Relaxed surfaces of CdZnIn4S4Se4 (P-4)

Miller indices refer to the conventional cell with roughly a = 5.7 Å, c = 11.2 Å. A slab's termination, or an adsorbate's site, needn't be the most stable one. Unless it was free, the lattice is the bulk crystal's, which may come from another functional.

A (101) slab (3 Cd, 12 In, 12 S, 12 Se and 3 Zn atoms), relaxed in r2SCAN+rVV10 with the first 14 atoms held:
42
Lattice="5.6915 0 0 0 12.6559 0 0 0 28.5409" pbc="T T F"
Se 1.629 3.25 12.281
S 4.309 9.548 12.273
Zn 2.846 1.209 12.954
Cd 0 7.537 12.954
Se 1.326 11.96 13.357
S 4.179 5.584 13.519
In 0 3.747 14.232
In 2.846 10.047 14.218
Se 4.062 1.883 14.995
S 1.383 8.188 14.975
In 2.846 6.257 15.496
In 0 12.585 15.496
S 1.512 4.268 16.132
Se 4.365 10.495 16.267
Se 1.552 5.739 7.062
S 4.301 12.175 7.116
Se 1.359 1.955 8.27
Cd 5.424 10.404 8.28
Zn 2.535 4.079 8.357
S 4.232 8.203 8.434
In 0.084 6.329 8.992
In 2.916 12.648 8.992
S 1.505 10.798 9.977
Se 4.167 4.538 10.065
In 5.665 2.458 10.384
In 2.84 8.761 10.382
S 1.486 6.831 11.064
Se 4.334 0.414 11.203
Se 1.587 0.668 17.446
S 4.267 6.984 17.422
Cd 0.011 5.033 17.976
Zn 2.864 11.335 17.99
Se 1.463 9.309 18.423
S 4.332 2.944 18.576
In 2.871 7.324 19.434
In 0.005 1.016 19.461
In 2.512 3.364 20.07
S 1.348 5.504 20.143
In 5.349 9.717 20.123
Se 3.98 11.874 20.185
S 1.389 1.712 21.355
Se 4.315 7.888 21.468

A (100) slab (4 Cd, 16 In, 16 S, 16 Se and 4 Zn atoms), relaxed in r2SCAN+rVV10 with the first 22 atoms held:
56
Lattice="5.6915 0 0 0 22.6078 0 0 0 25.763" pbc="T T F"
Se 1.629 7.172 11.362
S 4.179 9.814 11.419
Se 1.629 18.476 11.362
S 4.179 21.118 11.419
S 1.383 1.49 11.548
S 1.383 12.794 11.548
Se 4.365 4.132 11.665
Se 4.365 15.436 11.665
In 2.846 0 12.881
Zn 2.846 5.652 12.881
In 0 8.494 12.881
In 2.846 11.304 12.881
Zn 2.846 16.956 12.881
In 0 19.798 12.881
Se 1.326 4.132 14.098
Se 1.326 15.436 14.098
S 4.309 1.49 14.215
S 4.309 12.794 14.215
S 1.512 9.814 14.344
S 1.512 21.118 14.344
Se 4.062 7.172 14.401
Se 4.062 18.476 14.401
Se 4.443 18.685 8.265
Se 1.518 3.996 8.367
Se 4.227 6.733 8.39
S 4.242 12.934 8.392
Se 1.203 15.561 8.43
Zn 2.574 17.391 8.4
S 1.137 20.793 8.399
S 4.091 0.899 8.547
In 0.154 8.524 8.497
S 1.616 10.257 8.481
In 3.399 21.115 8.974
Cd 0.426 0.096 9.786
Cd 5.593 11.528 9.886
In 2.96 2.685 9.979
In 0.146 5.405 9.976
In 2.872 14.007 9.979
In 5.542 17.063 10.107
In 0.15 5.759 15.656
In 2.82 2.703 15.784
In 2.732 13.989 15.784
In 5.546 16.709 15.786
Cd 0.098 0.224 15.877
Cd 5.265 11.4 15.977
In 2.292 9.811 16.789
S 1.6 12.203 17.216
Se 4.488 4.257 17.333
In 5.538 19.827 17.266
S 4.075 21.561 17.282
S 1.45 1.63 17.371
Zn 3.117 6.087 17.363
S 4.555 9.489 17.364
Se 4.173 15.3 17.396
Se 1.464 18.037 17.373
Se 1.248 7.381 17.498

A (101) slab (6 Cd, 24 In, 24 S, 24 Se and 6 Zn atoms), relaxed in r2SCAN+rVV10 with the first 36 atoms held:
84
Lattice="5.6915 0 0 0 25.3117 0 0 0 29.6305" pbc="T T F"
In 0 2.489 11.502
In 2.846 8.817 11.502
In 0 15.145 11.502
In 2.846 21.472 11.502
S 1.512 6.828 12.138
S 1.512 19.484 12.138
Se 4.365 0.398 12.273
Se 4.365 13.054 12.273
Se 1.629 3.25 13.37
S 4.309 9.548 13.363
Se 1.629 15.906 13.37
S 4.309 22.204 13.363
Zn 2.846 1.209 14.044
Cd 0 7.537 14.044
Zn 2.846 13.865 14.044
Cd 0 20.193 14.044
Se 1.326 11.96 14.447
Se 1.326 24.616 14.447
S 4.179 5.584 14.609
S 4.179 18.24 14.609
In 0 3.747 15.322
In 2.846 10.047 15.307
In 0 16.403 15.322
In 2.846 22.703 15.307
Se 4.062 1.883 16.084
S 1.383 8.188 16.064
Se 4.062 14.539 16.084
S 1.383 20.844 16.064
In 2.846 6.257 16.585
In 0 12.585 16.585
In 2.846 18.913 16.585
In 0 25.241 16.585
S 1.512 4.268 17.222
S 1.512 16.924 17.222
Se 4.365 10.495 17.357
Se 4.365 23.15 17.357
Se 4.778 4.034 7.425
Se 0.949 5.343 8.117
Se 1.527 18.384 8.14
S 4.212 12.08 8.169
S 4.351 24.864 8.191
Zn 3.009 3.856 9.097
Cd 5.43 23.059 9.342
Se 1.425 1.973 9.375
Cd 5.409 10.389 9.361
Se 1.358 14.615 9.368
Zn 2.541 16.749 9.439
S 4.188 8.16 9.543
S 4.222 20.873 9.538
In 2.948 -0.001 10.066
In 2.92 12.666 10.085
In 0.092 19.015 10.088
In 5.618 6.267 10.301
S 1.506 23.481 11.043
S 1.473 10.805 11.061
Se 4.173 17.199 11.145
Se 4.018 4.491 11.266
S 4.325 19.663 18.415
Se 1.578 0.672 18.539
S 4.282 6.968 18.504
Se 1.603 13.344 18.517
Cd 5.677 4.979 19.083
Zn 2.869 11.355 19.088
Cd 0.11 17.806 19.096
Zn 2.833 23.971 19.106
Se 1.483 9.325 19.516
Se 1.381 21.998 19.529
S 4.342 2.888 19.685
S 4.394 15.716 19.68
In 2.876 7.306 20.512
In 0.031 13.749 20.532
In 3.057 20.228 20.486
In 0.003 0.912 20.582
In 2.5 3.307 21.145
In 2.552 16.152 21.146
S 1.367 5.481 21.214
In 5.351 9.741 21.195
S 1.528 18.367 21.225
In 5.089 22.073 21.194
Se 4.02 11.929 21.255
Se 3.966 24.457 21.279
S 1.415 14.493 22.413
S 1.339 1.72 22.47
Se 4.309 7.922 22.541

A (201) slab (4 Cd, 16 In, 16 S, 16 Se and 4 Zn atoms), relaxed in r2SCAN+rVV10 with the first 24 atoms held:
56
Lattice="5.6915 0 0 0 23.3132 0 0 0 27.5761" pbc="T T F"
Se 4.062 16.851 11.517
In 2.846 12.298 11.738
S 4.179 7.79 12.03
S 1.512 19.427 12.107
Zn 2.846 3.397 12.432
In 0 15.053 12.432
S 4.309 22.349 12.709
S 1.383 10.648 12.883
In 0 6.153 13.126
Se 1.326 1.626 13.241
Se 4.365 13.181 13.641
In 2.846 8.878 13.812
Cd 0 20.534 13.812
Se 1.629 16.204 14.089
Se 4.062 4.5 14.277
In 2.846 23.259 14.498
S 4.179 18.752 14.789
S 1.512 7.075 14.867
In 0 2.702 15.192
Zn 2.846 14.359 15.192
S 4.309 9.997 15.469
S 1.383 21.61 15.642
In 0 17.114 15.886
Se 1.326 12.587 16
S 4.295 0.322 6.955
Se 1.455 3.247 7.66
Se 1.447 17.456 8.413
In 2.849 1.297 8.554
Cd 5.39 22.253 8.58
S 4.2 20.158 9.267
In 0.322 3.532 9.833
S 4.071 11.378 9.883
Zn 2.433 16.038 9.95
S 1.503 23.065 10.082
In 0.048 18.458 10.232
Se 1.287 13.971 10.485
Se 4.17 2.146 10.809
In 2.832 21.205 11.023
Se 1.599 5.237 11.303
Cd 5.337 9.922 11.268
In 2.477 19.545 16.266
Se 4.329 0.833 16.432
Cd 5.631 8.157 16.55
Se 1.49 3.919 16.921
Se 3.99 15.52 17.095
In 2.822 10.816 17.303
S 4.337 6.24 17.567
In 5.27 13.385 17.629
S 1.249 18.161 17.73
Zn 3.154 2.466 17.825
S 1.379 9.153 18.423
In 2.48 6.99 18.866
In 5.634 4.503 19.025
Se 4.197 11.817 19.226
Se 4.114 2.74 19.917
S 1.298 5.837 20.551

A (110) slab (3 Cd, 12 In, 12 S, 12 Se and 3 Zn atoms), relaxed in r2SCAN+rVV10 with the first 14 atoms held:
42
Lattice="8.049 0 0 0 11.3039 0 0 0 24.7331" pbc="T T F"
Se 2.09 4.132 11.214
S 6.002 9.814 11.337
Cd 0 0 11.429
In 4.024 0 11.429
In 0 5.652 11.429
Zn 4.024 5.652 11.429
S 2.047 9.814 11.52
Se 5.959 4.132 11.643
S 4.116 1.49 13.406
In 2.012 2.81 13.441
Se 3.81 7.172 13.363
In 6.037 8.494 13.441
S 7.957 1.49 13.476
Se 0.214 7.172 13.519
S 6.135 10.148 6.437
Se 1.816 4.454 6.497
Se 6.049 4.091 7.211
S 2.01 9.753 7.335
Zn 0.061 5.372 7.728
Cd 4.239 10.947 7.694
In 7.928 10.948 7.717
In 3.775 5.242 7.771
S 0.15 1.465 9.291
Se 7.826 7.164 9.262
S 3.947 1.439 9.359
Se 4.259 7.129 9.398
In 6.06 2.747 9.48
In 2.028 8.438 9.49
Se 6.134 4.184 15.15
S 2.004 9.846 15.215
S 6.048 9.893 15.448
In 0.042 11.285 15.515
Se 1.949 4.171 15.619
In 4.077 5.674 15.572
Zn 8.027 5.664 15.592
Cd 3.968 0.058 15.683
In 6.039 2.368 17.028
In 1.886 8.069 16.966
S 0.134 1.418 17.453
Se 7.768 7.05 17.495
Se 4.203 7.313 17.505
S 3.888 1.628 17.565

A (110) slab (6 Cd, 24 In, 24 S, 24 Se and 6 Zn atoms), relaxed in r2SCAN+rVV10:
84
Lattice="8.049 0 0 0 22.6078 0 0 0 26.6087" pbc="T T F"
Se 4.436 7.2 7.086
S 3.947 1.313 7.227
S 0.215 1.519 7.216
Se 7.939 7.702 7.339
In 2.293 8.222 7.597
In 6.092 2.171 7.743
S 2.238 10.712 8.405
Se 5.813 15.807 8.582
Se 2.137 4.26 8.812
Cd 0.235 22.351 8.931
In 0.027 5.744 9.02
Zn 4.108 5.728 8.96
In 3.859 22.339 9.078
S 6.092 9.945 9.18
S 6.034 21.023 9.192
Se 2.017 15.45 9.266
Se 6.004 4.273 9.36
S 2.067 20.823 9.46
Cd 0.199 11.078 9.753
In 4.126 11.209 9.831
In 7.791 16.632 9.801
Zn 4.073 16.751 9.822
In 2.018 2.763 10.936
S 4.124 1.48 11.001
Se 3.852 7.282 11.001
S 7.973 1.456 11.077
Se 0.29 7.208 11.24
In 6.117 8.456 11.264
In 6.025 19.853 11.31
Se 3.796 18.475 11.427
S 7.996 12.819 11.476
S 4.2 12.923 11.497
In 2.032 14.164 11.541
Se 0.172 18.427 11.523
Se 6.089 4.175 12.862
Cd 3.977 0.043 12.988
In 0.027 0.058 13.047
Zn 0.025 5.645 13.093
In 3.959 5.694 13.055
Se 1.934 4.106 13.244
S 1.985 9.931 13.203
S 6.084 9.825 13.336
S 1.965 21.129 13.272
Se 6.115 15.41 13.365
S 6.064 21.235 13.405
Zn 8.024 16.949 13.515
Cd 4.072 11.346 13.621
In 8.022 11.362 13.562
In 4.09 16.997 13.554
Se 1.96 15.479 13.747
S 0.053 1.515 15.132
S 3.849 1.619 15.112
In 6.017 2.861 15.068
Se 7.877 7.124 15.086
Se 4.253 7.171 15.182
In 2.024 8.549 15.298
In 1.932 19.76 15.344
Se 7.759 18.512 15.369
S 0.076 12.759 15.531
S 3.925 12.784 15.608
Se 4.197 18.586 15.608
In 6.031 14.067 15.673
In 0.258 5.328 16.807
Zn 3.976 5.448 16.786
In 3.923 22.513 16.778
Cd 7.85 22.382 16.856
S 5.982 9.519 17.149
Se 2.045 15.577 17.249
Se 6.032 4.146 17.343
S 2.015 9.719 17.417
S 1.957 21.249 17.429
In 4.19 11.035 17.531
Zn 3.941 17.032 17.649
In 8.022 17.048 17.589
Cd 7.814 11.047 17.678
Se 5.912 15.564 17.797
Se 2.236 4.503 18.027
S 5.811 22.016 18.204
In 1.957 13.475 18.866
In 5.756 19.525 19.011
Se 0.11 19.006 19.27
S 4.102 12.617 19.382
S 7.834 12.823 19.393
Se 3.613 18.504 19.523
